Relaxed structures from a DFT study of Al on Ge's site at the coherent twin boundary on (111) in Ge (Fd-3m)

They can include metastable forms, forms that only their symmetry keeps from distorting, and reference structures, such as a clean host or a free molecule. Many lattices were held, and may come from another functional. Learned potentials proposed many of the starting structures, and made any amorphous part.

A periodic cell with the fault and a point defect at one site (1 Al and 239 Ge atoms), relaxed in r2SCAN:
240
Lattice="12.0491 -6.9566 0 0 13.9131 0 0 0 32.8123" pbc="T T T"
Ge 10.042 -3.489 -0.001
Ge 0 0 -0.002
Ge 4.007 0.003 -0.001
Ge 2.006 3.468 0
Ge 10.049 3.484 -0.001
Ge 8.042 6.96 -0.001
Ge 2 10.441 -0.001
Al 0 -0.001 2.449
Ge 6.031 -3.483 2.452
Ge 10.056 -3.469 2.462
Ge 4.018 -0.02 2.462
Ge 8.033 0 2.45
Ge 1.992 3.489 2.462
Ge 6.018 3.474 2.452
Ge 10.024 3.486 2.462
Ge 8.032 6.937 2.462
Ge 0 6.963 2.452
Ge 4.017 6.956 2.451
Ge 2.025 10.443 2.462
Ge 8.043 -4.644 3.259
Ge 2.002 -1.157 3.264
Ge 6.034 -1.161 3.262
Ge 10.038 -1.151 3.262
Ge 0 2.312 3.265
Ge 4.006 2.313 3.259
Ge 8.027 2.312 3.263
Ge 2.012 5.806 3.262
Ge 6.016 5.795 3.263
Ge 10.047 5.8 3.265
Ge 0 9.286 3.259
Ge 4.022 9.268 3.263
Ge 8.038 -4.641 5.716
Ge 2.027 -1.17 5.709
Ge 6.026 -1.163 5.719
Ge 10.043 -1.157 5.719
Ge 0.001 2.34 5.709
Ge 4.012 2.316 5.716
Ge 8.03 2.32 5.719
Ge 2.006 5.8 5.719
Ge 6.024 5.793 5.719
Ge 10.024 5.787 5.709
Ge 0 9.282 5.716
Ge 4.02 9.276 5.719
Ge 10.05 -5.802 6.534
Ge 8.036 -2.321 6.541
Ge 2.001 1.155 6.534
Ge 6.023 1.157 6.541
Ge 10.041 1.162 6.542
Ge 4.014 4.636 6.541
Ge 2.008 8.119 6.542
Ge 6.027 8.114 6.542
Ge 0.001 11.604 6.535
Ge 4.021 -2.322 6.557
Ge 0 4.643 6.557
Ge 8.029 4.635 6.557
Ge 10.042 -5.797 9.012
Ge 4.023 -2.322 9.028
Ge 8.035 -2.319 9.019
Ge 2.009 1.16 9.011
Ge 6.025 1.158 9.019
Ge 10.041 1.161 9.019
Ge 0.001 4.645 9.028
Ge 4.016 4.638 9.019
Ge 8.028 4.635 9.028
Ge 2.009 8.118 9.019
Ge 6.026 8.115 9.019
Ge 0.001 11.595 9.012
Ge 8.036 -4.639 9.843
Ge 2.009 -1.159 9.841
Ge 6.028 -1.159 9.849
Ge 10.04 -1.157 9.849
Ge 0.001 2.32 9.841
Ge 4.015 2.318 9.843
Ge 8.032 2.316 9.849
Ge 2.011 5.8 9.849
Ge 6.022 5.798 9.849
Ge 10.041 5.798 9.841
Ge 0 9.279 9.843
Ge 4.018 9.273 9.849
Ge 8.034 -4.638 12.297
Ge 2.009 -1.159 12.296
Ge 6.027 -1.158 12.302
Ge 10.04 -1.158 12.302
Ge 0.001 2.319 12.296
Ge 4.017 2.319 12.297
Ge 8.034 2.317 12.302
Ge 2.011 5.798 12.302
Ge 6.024 5.799 12.302
Ge 10.042 5.798 12.296
Ge 0.001 9.276 12.298
Ge 4.017 9.274 12.302
Ge 6.026 -3.478 13.119
Ge 10.042 -3.479 13.118
Ge 0.001 0 13.117
Ge 4.017 0 13.118
Ge 8.034 0 13.124
Ge 2.009 3.478 13.118
Ge 6.025 3.478 13.118
Ge 10.042 3.479 13.118
Ge 0.001 6.957 13.119
Ge 4.017 6.957 13.125
Ge 8.034 6.957 13.118
Ge 2.009 10.436 13.118
Ge 6.025 -3.478 15.575
Ge 10.042 -3.478 15.575
Ge 0.001 0 15.574
Ge 4.017 0 15.575
Ge 8.033 0 15.579
Ge 2.009 3.478 15.575
Ge 6.025 3.478 15.575
Ge 10.042 3.479 15.575
Ge 0.001 6.957 15.575
Ge 4.017 6.957 15.58
Ge 8.034 6.957 15.575
Ge 2.009 10.435 15.575
Ge 10.042 -5.797 16.396
Ge 4.017 -2.319 16.396
Ge 8.034 -2.32 16.397
Ge 2.009 1.16 16.396
Ge 6.024 1.16 16.397
Ge 10.042 1.16 16.397
Ge 0.001 4.638 16.396
Ge 4.017 4.637 16.397
Ge 8.033 4.638 16.396
Ge 2.008 8.117 16.397
Ge 6.026 8.116 16.397
Ge 0 11.595 16.396
Ge 10.042 -5.797 18.853
Ge 4.017 -2.318 18.853
Ge 8.033 -2.319 18.853
Ge 2.009 1.16 18.853
Ge 6.024 1.16 18.853
Ge 10.042 1.16 18.853
Ge 0.001 4.638 18.853
Ge 4.017 4.637 18.853
Ge 8.033 4.638 18.853
Ge 2.008 8.117 18.853
Ge 6.026 8.117 18.853
Ge 0.001 11.595 18.853
Ge 8.034 -4.638 19.674
Ge 2.009 -1.159 19.673
Ge 6.025 -1.159 19.672
Ge 10.041 -1.159 19.672
Ge 0.001 2.319 19.673
Ge 4.017 2.319 19.674
Ge 8.033 2.319 19.672
Ge 2.009 5.798 19.672
Ge 6.025 5.798 19.672
Ge 10.041 5.797 19.673
Ge 0.001 9.276 19.674
Ge 4.017 9.275 19.672
Ge 8.034 -4.637 22.128
Ge 2.009 -1.159 22.127
Ge 6.025 -1.158 22.126
Ge 10.041 -1.159 22.125
Ge 0 2.319 22.127
Ge 4.017 2.319 22.128
Ge 8.034 2.319 22.126
Ge 2.009 5.798 22.125
Ge 6.025 5.799 22.126
Ge 10.041 5.798 22.127
Ge 0 9.277 22.128
Ge 4.016 9.276 22.126
Ge 6.024 -3.477 22.949
Ge 6.026 3.48 22.949
Ge 0.001 6.956 22.949
Ge 10.042 -3.477 22.952
Ge 0 0.001 22.953
Ge 4.017 0 22.952
Ge 8.033 0.001 22.952
Ge 2.008 3.48 22.952
Ge 10.041 3.479 22.952
Ge 4.017 6.957 22.952
Ge 8.033 6.957 22.952
Ge 2.009 10.435 22.952
Ge 6.022 -3.476 25.425
Ge 10.041 -3.477 25.428
Ge 0 0.001 25.43
Ge 4.017 0.001 25.429
Ge 8.033 0.001 25.43
Ge 2.009 3.48 25.428
Ge 6.027 3.481 25.425
Ge 10.041 3.479 25.429
Ge 0 6.954 25.424
Ge 4.017 6.957 25.43
Ge 8.033 6.958 25.429
Ge 2.009 10.435 25.428
Ge 8.03 -4.634 26.248
Ge 4.02 2.322 26.248
Ge 0.001 9.272 26.248
Ge 2.009 -1.159 26.255
Ge 6.025 -1.158 26.255
Ge 10.041 -1.159 26.255
Ge 0 2.321 26.255
Ge 8.033 2.32 26.255
Ge 2.008 5.798 26.255
Ge 6.025 5.798 26.256
Ge 10.04 5.798 26.255
Ge 4.017 9.277 26.255
Ge 8.028 -4.635 28.7
Ge 2.007 -1.158 28.709
Ge 6.024 -1.159 28.711
Ge 10.041 -1.16 28.711
Ge 0 2.318 28.709
Ge 4.021 2.322 28.699
Ge 8.034 2.32 28.711
Ge 2.008 5.797 28.711
Ge 6.025 5.798 28.711
Ge 10.042 5.798 28.709
Ge 0 9.271 28.699
Ge 4.016 9.276 28.711
Ge 10.032 -5.791 29.521
Ge 4.015 -2.318 29.532
Ge 8.032 -2.319 29.53
Ge 2.018 1.165 29.521
Ge 6.024 1.161 29.53
Ge 10.042 1.16 29.53
Ge 0 4.637 29.532
Ge 4.017 4.637 29.53
Ge 8.034 4.639 29.532
Ge 2.007 8.116 29.53
Ge 6.025 8.118 29.53
Ge 0 11.584 29.521
Ge 10.056 -5.806 31.97
Ge 4.013 -2.317 31.991
Ge 8.038 -2.323 31.989
Ge 1.994 1.151 31.971
Ge 6.019 1.156 31.989
Ge 10.041 1.165 31.989
Ge 0 4.633 31.991
Ge 4.011 4.634 31.989
Ge 8.036 4.639 31.991
Ge 2.008 8.122 31.989
Ge 6.03 8.113 31.989
Ge 0 11.611 31.971
Ge 6.024 -3.478 32.805
Ge 8.033 0 32.804
Ge 6.025 3.478 32.805
Ge 0 6.956 32.805
Ge 4.016 6.956 32.804

A periodic cell with the fault and a point defect at one site (1 Al and 239 Ge atoms), relaxed in r2SCAN:
240
Lattice="12.0491 -6.9566 0 0 13.9131 0 0 0 32.8123" pbc="T T T"
Ge 6.025 -3.479 2.445
Ge 10.049 -3.485 2.439
Ge 0 0 2.44
Ge 4.007 -0.004 2.439
Ge 8.033 0 2.447
Ge 2 3.472 2.439
Ge 6.024 3.478 2.445
Ge 10.042 3.488 2.439
Ge 0 6.957 2.445
Ge 4.017 6.956 2.447
Ge 8.042 6.953 2.439
Ge 2.007 10.445 2.439
Ge 8.036 -4.64 3.259
Ge 1.994 -1.151 3.279
Ge 6.019 -1.157 3.261
Ge 10.042 -1.166 3.261
Ge 0 2.302 3.279
Ge 4.013 2.317 3.259
Ge 8.038 2.322 3.261
Ge 2.008 5.791 3.261
Ge 6.03 5.8 3.261
Ge 10.056 5.805 3.279
Ge 0 9.279 3.259
Ge 4.012 9.279 3.261
Ge 8.034 -4.639 5.715
Ge 2.018 -1.165 5.726
Ge 6.024 -1.161 5.717
Ge 10.042 -1.159 5.717
Ge 0 2.33 5.726
Ge 4.015 2.318 5.715
Ge 8.032 2.319 5.717
Ge 2.007 5.798 5.717
Ge 6.025 5.795 5.717
Ge 10.031 5.791 5.726
Ge 0 9.277 5.715
Ge 4.018 9.276 5.717
Ge 10.043 -5.798 6.543
Ge 8.034 -2.319 6.541
Ge 2.006 1.158 6.543
Ge 6.024 1.158 6.541
Ge 10.041 1.16 6.541
Ge 4.015 4.637 6.541
Ge 2.008 8.117 6.541
Ge 6.025 8.115 6.541
Ge 0 11.596 6.543
Ge 4.021 -2.322 6.553
Ge 0 4.643 6.553
Ge 8.028 4.635 6.553
Ge 10.04 -5.797 9.02
Ge 4.02 -2.321 9.027
Ge 8.033 -2.319 9.019
Ge 2.009 1.16 9.02
Ge 6.025 1.159 9.019
Ge 10.041 1.159 9.019
Ge 0 4.641 9.027
Ge 4.016 4.637 9.019
Ge 8.029 4.635 9.027
Ge 2.009 8.116 9.019
Ge 6.025 8.115 9.019
Ge 0 11.593 9.02
Ge 8.032 -4.638 9.846
Ge 2.009 -1.16 9.845
Ge 6.027 -1.159 9.848
Ge 10.039 -1.158 9.848
Ge 0 2.319 9.845
Ge 4.017 2.319 9.846
Ge 8.032 2.317 9.848
Ge 2.01 5.798 9.848
Ge 6.022 5.797 9.848
Ge 10.041 5.797 9.845
Ge 0 9.275 9.846
Ge 4.017 9.273 9.848
Ge 8.032 -4.638 12.3
Ge 2.008 -1.16 12.299
Ge 6.026 -1.159 12.301
Ge 10.04 -1.159 12.301
Ge 0 2.319 12.299
Ge 4.017 2.319 12.3
Ge 8.033 2.317 12.301
Ge 2.01 5.797 12.301
Ge 6.024 5.798 12.301
Ge 10.041 5.797 12.299
Ge 0 9.275 12.3
Ge 4.016 9.274 12.301
Ge 6.024 -3.478 13.12
Ge 10.041 -3.479 13.12
Ge 0 0 13.119
Ge 4.016 0 13.12
Ge 8.033 0 13.124
Ge 2.008 3.478 13.12
Ge 6.025 3.478 13.12
Ge 10.041 3.478 13.12
Ge 0 6.956 13.12
Ge 4.016 6.956 13.124
Ge 8.033 6.956 13.12
Ge 2.008 10.435 13.12
Ge 6.024 -3.478 15.577
Ge 10.041 -3.478 15.577
Ge 0 0 15.576
Ge 4.016 0 15.577
Ge 8.033 0 15.579
Ge 2.008 3.478 15.577
Ge 6.025 3.478 15.577
Ge 10.041 3.478 15.577
Ge 0 6.956 15.576
Ge 4.016 6.956 15.579
Ge 8.033 6.957 15.577
Ge 2.008 10.435 15.577
Ge 10.041 -5.797 16.397
Ge 4.016 -2.319 16.398
Ge 8.033 -2.32 16.398
Ge 2.008 1.159 16.397
Ge 6.024 1.16 16.398
Ge 10.041 1.159 16.397
Ge 0 4.637 16.397
Ge 4.017 4.637 16.398
Ge 8.033 4.638 16.397
Ge 2.008 8.116 16.398
Ge 6.025 8.116 16.398
Ge 0 11.594 16.397
Ge 10.041 -5.797 18.854
Ge 4.016 -2.319 18.854
Ge 8.033 -2.319 18.854
Ge 2.008 1.16 18.854
Ge 6.024 1.16 18.854
Ge 10.042 1.16 18.854
Ge 0 4.638 18.854
Ge 4.017 4.637 18.854
Ge 8.033 4.638 18.854
Ge 2.008 8.116 18.854
Ge 6.025 8.117 18.854
Ge 0 11.594 18.854
Ge 8.033 -4.638 19.675
Ge 2.008 -1.159 19.674
Ge 6.025 -1.159 19.673
Ge 10.041 -1.16 19.673
Ge 0 2.319 19.674
Ge 4.016 2.319 19.675
Ge 8.034 2.319 19.673
Ge 2.009 5.797 19.673
Ge 6.025 5.798 19.673
Ge 10.041 5.797 19.674
Ge 0 9.276 19.675
Ge 4.016 9.275 19.673
Ge 8.033 -4.637 22.129
Ge 2.008 -1.159 22.128
Ge 6.025 -1.158 22.127
Ge 10.04 -1.16 22.126
Ge 0 2.319 22.128
Ge 4.017 2.319 22.129
Ge 8.034 2.319 22.126
Ge 2.01 5.797 22.126
Ge 6.025 5.799 22.127
Ge 10.042 5.798 22.128
Ge 0 9.276 22.129
Ge 4.015 9.275 22.127
Ge 6.023 -3.477 22.949
Ge 6.027 3.48 22.949
Ge 0 6.954 22.949
Ge 10.042 -3.478 22.954
Ge 0 0 22.956
Ge 4.016 0 22.953
Ge 8.033 0 22.953
Ge 2.008 3.479 22.953
Ge 10.041 3.479 22.953
Ge 4.017 6.957 22.953
Ge 8.033 6.957 22.954
Ge 2.009 10.436 22.953
Ge 6.021 -3.475 25.424
Ge 10.042 -3.479 25.43
Ge 0 0 25.433
Ge 4.015 0.001 25.43
Ge 8.033 0.001 25.431
Ge 2.008 3.477 25.43
Ge 6.029 3.481 25.424
Ge 10.042 3.48 25.43
Ge 0.001 6.952 25.424
Ge 4.017 6.957 25.431
Ge 8.035 6.957 25.43
Ge 2.008 10.436 25.43
Ge 8.027 -4.634 26.247
Ge 4.023 2.323 26.247
Ge 0 9.269 26.247
Ge 2.008 -1.159 26.262
Ge 6.024 -1.158 26.255
Ge 10.041 -1.161 26.255
Ge 0 2.319 26.262
Ge 8.035 2.32 26.255
Ge 2.009 5.796 26.255
Ge 6.026 5.799 26.256
Ge 10.042 5.798 26.262
Ge 4.015 9.277 26.255
Ge 8.029 -4.635 28.696
Ge 2 -1.154 28.717
Ge 6.022 -1.158 28.711
Ge 10.041 -1.162 28.711
Ge 0 2.31 28.717
Ge 4.021 2.321 28.696
Ge 8.035 2.321 28.711
Ge 2.008 5.795 28.711
Ge 6.027 5.799 28.711
Ge 10.049 5.802 28.718
Ge 0 9.271 28.696
Ge 4.014 9.277 28.711
Ge 10.024 -5.787 29.538
Ge 4.011 -2.316 29.532
Ge 8.03 -2.319 29.528
Ge 2.026 1.17 29.538
Ge 6.026 1.163 29.528
Ge 10.044 1.158 29.528
Ge 0 4.632 29.531
Ge 4.02 4.637 29.528
Ge 8.038 4.641 29.532
Ge 2.006 8.114 29.528
Ge 6.024 8.119 29.528
Ge 0 11.575 29.538
Ge 10.047 -5.801 31.985
Ge 4.006 -2.313 31.991
Ge 8.027 -2.312 31.988
Ge 2.003 1.156 31.985
Ge 6.034 1.161 31.988
Ge 10.038 1.15 31.987
Ge 0 4.625 31.991
Ge 4.023 4.645 31.988
Ge 8.044 4.644 31.991
Ge 2.012 8.107 31.987
Ge 6.015 8.118 31.987
Ge 0 11.601 31.985
Ge 6.018 -3.474 32.798
Ge 10.024 -3.487 32.788
Al 0 0 32.802
Ge 4.018 0.019 32.788
Ge 8.033 0 32.8
Ge 2.026 3.47 32.789
Ge 6.032 3.482 32.798
Ge 10.057 3.468 32.788
Ge 0 6.949 32.798
Ge 4.016 6.957 32.8
Ge 8.032 6.976 32.788
Ge 1.992 10.424 32.788
